Relaxed point defects in Dy5Lu3Ir2Al2 (F-43m)

Each is one defect in a periodic cell, named by the atoms that it adds and removes. Nearby atoms may have rearranged, and its site needn't be the most stable one. Unless it was free, the lattice is the bulk crystal's, which may come from another functional.

One Dy vacancy (Al8Dy19Ir8Lu12), relaxed in r2SCAN:
47
Lattice="6.667 0 6.667 0 -6.667 -6.667 26.6681 0 0" pbc="T T T"
Lu 3.927 -6.589 -6.573
Dy 14.656 -5.345 -5.32
Ir 25.377 -5.228 -5.227
Al 4.451 -4.333 -4.291
Lu 20.02 -6.648 -4.212
Dy 23.356 -5.944 -3.412
Dy 25.987 -3.361 -3.354
Dy 9.965 -5.891 -3.261
Dy 7.443 -3.369 -3.261
Dy 12.605 -3.336 -3.33
Lu 26.738 -6.597 -2.808
Al 15.59 -4.411 -2.284
Al 2.355 -4.312 -2.22
Al 4.407 -2.26 -2.196
Ir 21.445 -5.223 -1.504
Dy 5.326 -5.363 -1.354
Dy 18.646 -5.324 -1.373
Ir 11.862 -1.472 -1.415
Ir 8.138 -5.196 -1.213
Dy 23.313 -3.355 -0.773
Dy 10.007 -3.327 -0.625
Lu 29.088 -6.651 -0.093
Lu 26.684 -4.247 -0.093
Lu 19.992 -2.463 -0.065
Lu 13.304 -4.159 0.073
Lu 6.745 -2.74 0.094
Lu 9.175 -0.03 0.073
Dy 16.674 -3.327 0.698
Dy 29.999 -3.336 0.781
Dy 25.296 -1.372 1.242
Ir 18.514 -5.206 1.447
Ir 14.795 -1.487 1.447
Dy 12.001 -1.333 1.43
Ir 28.107 -1.291 1.44
Al 24.382 -4.39 2.242
Al 22.278 -2.287 2.242
Al 9.001 -2.216 2.376
Lu 6.607 -0.06 2.404
Dy 27.391 -3.312 3.255
Dy 16.665 -0.729 3.337
Dy 29.974 -0.681 3.313
Al 24.383 -2.285 4.322
Lu 13.304 -0.03 4.345
Ir 31.864 -1.471 5.136
Dy 21.344 -1.355 5.294
Dy 7.971 -1.341 5.313
Lu 24.205 -0.009 6.602

One Lu vacancy (Al8Dy20Ir8Lu11), relaxed in r2SCAN:
47
Lattice="6.667 0 6.667 0 -6.667 -6.667 26.6681 0 0" pbc="T T T"
Dy 14.667 -5.301 -5.293
Ir 11.848 -5.22 -5.203
Al 4.425 -4.344 -4.336
Lu 19.979 -6.665 -4.197
Dy 23.321 -5.926 -3.362
Dy 10.036 -5.971 -3.27
Dy 20.705 -3.36 -3.307
Dy 12.613 -3.335 -3.332
Dy 26.011 -3.34 -3.327
Lu 26.68 -6.664 -2.541
Al 2.306 -4.371 -2.296
Al 15.603 -4.392 -2.275
Al 4.425 -2.331 -2.323
Ir 8.023 -5.148 -1.519
Ir 21.475 -5.238 -1.429
Ir 11.848 -1.464 -1.447
Dy 14.667 -1.374 -1.366
Dy 5.275 -5.324 -1.343
Dy 18.648 -5.323 -1.344
Dy 10.036 -3.397 -0.696
Dy 23.321 -3.305 -0.741
Lu 24.148 -6.646 -0.021
Lu 29.08 -6.635 -0.032
Lu 13.311 -4.253 0.017
Lu 26.68 -4.126 -0.003
Lu 6.693 -2.5 -0.001
Lu 19.979 -2.47 -0.002
Lu 9.17 -0.029 0.029
Dy 16.655 -3.338 0.718
Dy 30.037 -3.286 0.713
Dy 8.09 -5.368 1.294
Dy 25.26 -1.328 1.328
Dy 11.997 -1.362 1.362
Ir 14.817 -1.425 1.425
Ir 31.93 -5.184 1.463
Ir 28.008 -1.522 1.522
Al 24.375 -4.374 2.286
Al 8.971 -2.303 2.303
Al 22.272 -2.274 2.274
Lu 6.693 0.001 2.5
Dy 14.06 -3.307 3.307
Dy 16.655 -0.718 3.338
Dy 30.037 -0.713 3.286
Lu 13.311 -0.017 4.253
Al 24.375 -2.286 4.374
Ir 31.93 -1.463 5.184
Dy 8.09 -1.294 5.368

One Ir vacancy (Al8Dy20Ir7Lu12), relaxed in r2SCAN:
47
Lattice="6.667 0 6.667 0 -6.667 -6.667 26.6681 0 0" pbc="T T T"
Lu 9.07 -6.627 -6.591
Dy 1.376 -5.291 -5.287
Al 17.714 -4.397 -4.378
Lu 20.064 -6.604 -4.281
Dy 10.009 -5.887 -3.326
Dy 23.341 -5.942 -3.326
Dy 20.726 -3.327 -3.326
Lu 13.343 -6.658 -2.501
Lu 26.67 -6.665 -2.48
Al 2.302 -4.365 -2.285
Al 15.608 -4.393 -2.27
Al 17.698 -2.303 -2.269
Ir 21.396 -5.272 -1.474
Dy 5.323 -5.294 -1.351
Dy 18.619 -5.344 -1.37
Ir 8.147 -5.187 -1.388
Dy 14.657 -1.382 -1.37
Dy 10.012 -3.322 -0.768
Dy 23.328 -3.34 -0.744
Lu 29.181 -6.666 -0.027
Lu 10.847 -6.649 -0.002
Lu 26.669 -4.154 -0.027
Lu 6.685 -2.487 -0.002
Lu 19.991 -2.498 0.006
Lu 17.503 -0.01 0.006
Lu 13.374 -4.264 0.076
Dy 29.999 -3.336 0.741
Dy 16.681 -3.32 0.759
Dy 11.968 -1.366 1.346
Dy 21.36 -5.308 1.351
Ir 18.578 -5.236 1.428
Ir 31.898 -5.217 1.447
Ir 14.765 -1.424 1.428
Dy 25.314 -1.354 1.359
Ir 28.118 -1.437 1.447
Al 11.072 -4.361 2.283
Al 8.974 -2.262 2.283
Al 22.271 -2.287 2.289
Lu 6.651 -0.016 2.528
Dy 14.114 -3.325 3.341
Dy 19.235 -3.339 3.323
Dy 32.6 -3.334 3.333
Dy 16.662 -0.766 3.323
Dy 30.001 -0.735 3.333
Al 11.074 -2.26 4.372
Ir 31.891 -1.444 5.222
Dy 8.04 -1.344 5.316

One Al vacancy (Al7Dy20Ir8Lu12), relaxed in r2SCAN:
47
Lattice="6.667 0 6.667 0 -6.667 -6.667 26.6681 0 0" pbc="T T T"
Lu 17.526 -6.662 -6.649
Dy 1.324 -5.343 -5.319
Ir 11.909 -5.233 -5.178
Al 4.354 -4.441 -4.436
Al 17.725 -4.382 -4.376
Lu 20.016 -6.652 -4.161
Dy 9.987 -5.874 -3.341
Dy 23.336 -5.933 -3.335
Dy 7.46 -3.347 -3.341
Dy 12.607 -3.32 -3.319
Lu 13.392 -6.609 -2.496
Al 2.229 -4.438 -2.325
Al 15.625 -4.376 -2.266
Al 17.718 -2.283 -2.273
Ir 21.441 -5.227 -1.454
Dy 5.309 -5.345 -1.393
Ir 8.113 -5.221 -1.444
Ir 11.893 -1.441 -1.418
Dy 18.645 -5.309 -1.323
Dy 14.692 -1.356 -1.323
Dy 10.003 -3.331 -0.722
Dy 23.327 -3.341 -0.739
Lu 10.833 -6.641 0.014
Lu 29.156 -6.648 -0.018
Lu 13.31 -4.188 0.027
Lu 26.687 -4.179 -0.018
Lu 6.693 -2.501 0.014
Lu 20.006 -2.475 0.018
Lu 9.146 -0.024 0.027
Dy 16.664 -3.337 0.757
Dy 29.989 -3.346 0.763
Dy 25.313 -1.355 1.347
Dy 21.376 -5.292 1.355
Ir 31.862 -5.214 1.398
Ir 28.121 -1.473 1.398
Dy 11.971 -1.363 1.358
Ir 14.768 -1.425 1.489
Al 8.893 -2.313 2.231
Al 22.286 -2.276 2.291
Lu 6.655 -0.012 2.452
Dy 27.402 -3.332 3.332
Dy 32.591 -3.348 3.316
Dy 16.681 -0.727 3.348
Dy 29.988 -0.744 3.316
Lu 26.654 -0.014 4.202
Ir 31.881 -1.454 5.21
Dy 7.989 -1.358 5.274
